Relaxed structures from a DFT study of the aqueous cleavage of the Ge-Si bond of GeH(GeH3)2-SiH3 (a cluster model of SiGe) by water; 3 further explicit waters

They can include metastable forms and fragments. Learned potentials proposed many of the starting structures.

The reactants' complex (3 Ge, 18 H, 4 O and 1 Si atoms, singlet), relaxed in B3LYP-D4 in a continuum of water:
26
pbc="F F F"
Ge 1.453 1.04 -1.896
Ge -0.679 0.103 -1.165
Ge -0.584 -2.332 -1.25
Si -2.443 0.91 -2.561
O -0.657 1.169 3.116
O 2.063 -0.961 1.358
O -0.34 -1.517 2.573
O 1.744 1.714 1.886
H 1.473 1.201 -3.431
H 1.692 2.428 -1.263
H 2.626 0.12 -1.496
H -0.952 0.549 0.287
H -1.784 -2.968 -0.518
H -0.61 -2.807 -2.719
H 0.715 -2.856 -0.603
H -3.762 0.375 -2.129
H -2.206 0.486 -3.966
H -2.513 2.396 -2.531
H 0.173 1.46 2.661
H -1.375 1.506 2.559
H 1.212 -1.257 1.766
H 1.968 -1.162 0.414
H -0.259 -1.997 3.41
H -0.532 -0.58 2.829
H 1.651 2.203 1.054
H 1.924 0.779 1.614

The products' complex (3 Ge, 18 H, 4 O and 1 Si atoms, singlet), relaxed in B3LYP-D4 in a continuum of water:
26
pbc="F F F"
Ge -1.525 1.395 1.026
Ge 0.173 -0.04 2.045
Ge 2.499 0.488 1.512
Si 1.091 2.191 -2.04
O -0.133 -1.779 1.513
O 0.924 -2.068 -1.022
O -2.633 -2.098 0.498
O -1.59 -1.442 -1.967
H -1.538 1.234 -0.507
H -1.228 2.871 1.358
H -2.927 1.041 1.565
H -0.047 -0.124 3.573
H 2.804 1.958 1.863
H 3.448 -0.424 2.318
H 2.774 0.272 0.011
H 0.033 2.913 -2.791
H 1.078 2.629 -0.625
H 2.414 2.502 -2.639
H -1.757 -2.033 0.962
H 0.305 -1.937 0.641
H 1.501 -1.296 -1.13
H 0.846 0.733 -2.117
H -2.048 -1.668 -1.12
H -2.885 -3.031 0.558
H -1.65 -0.476 -2.027
H 0.073 -1.811 -1.458

An intermediate (3 Ge, 18 H, 4 O and 1 Si atoms, singlet), relaxed in B3LYP-D4 in a continuum of water:
26
pbc="F F F"
Ge 2.08 -2.861 0.441
Ge 0.619 -1.438 -0.891
Ge -1.706 -1.271 -0.158
Si -0.352 2.106 -2.821
O 0.829 1.462 1.316
O -1.488 2.467 0.678
O 1.385 0.254 -0.781
O 0.494 -0.322 3.191
H 3.543 -2.704 -0.02
H 1.651 -4.331 0.274
H 2 -2.502 1.939
H 0.704 -1.796 -2.392
H -2.483 -0.286 -1.054
H -2.375 -2.658 -0.247
H -1.786 -0.78 1.3
H -1.43 2.843 -2.011
H 0.036 3.296 -3.692
H -1.316 1.447 -3.802
H -0.082 1.865 1.112
H 0.696 0.776 2.052
H -1.46 2.568 -0.297
H -2.175 1.799 0.834
H 0.944 0.858 -1.481
H 1.106 0.927 0.427
H -0.433 -0.609 3.155
H 1.001 -1.11 2.928

An intermediate (3 Ge, 18 H, 4 O and 1 Si atoms, singlet), relaxed in B3LYP-D4 in a continuum of water:
26
pbc="F F F"
Ge 0.887 -2.304 -1.136
Ge 0.608 -1.759 1.227
Ge 2.061 -0.093 2.26
Si 0.91 2.495 -1.193
O -1.073 1.592 1.345
O -2.647 -1.397 -0.668
O -1.963 0.845 -1.997
O -1.14 -0.958 1.345
H 2.274 -2.945 -1.324
H 0.782 -1.021 -1.974
H -0.206 -3.3 -1.566
H 0.377 -3 2.113
H 2.4 1.008 1.245
H 3.349 -0.806 2.712
H 1.345 0.515 3.48
H 1.716 3.461 -0.333
H 2.057 1.592 -1.621
H 0.84 3.357 -2.449
H -0.529 1.921 2.079
H -0.566 1.847 0.514
H -2.33 -2.153 -1.187
H -2.42 -0.591 -1.207
H -1.187 1.313 -1.588
H -2.672 1.507 -2.003
H -1.111 0.073 1.372
H -1.76 -1.199 0.555
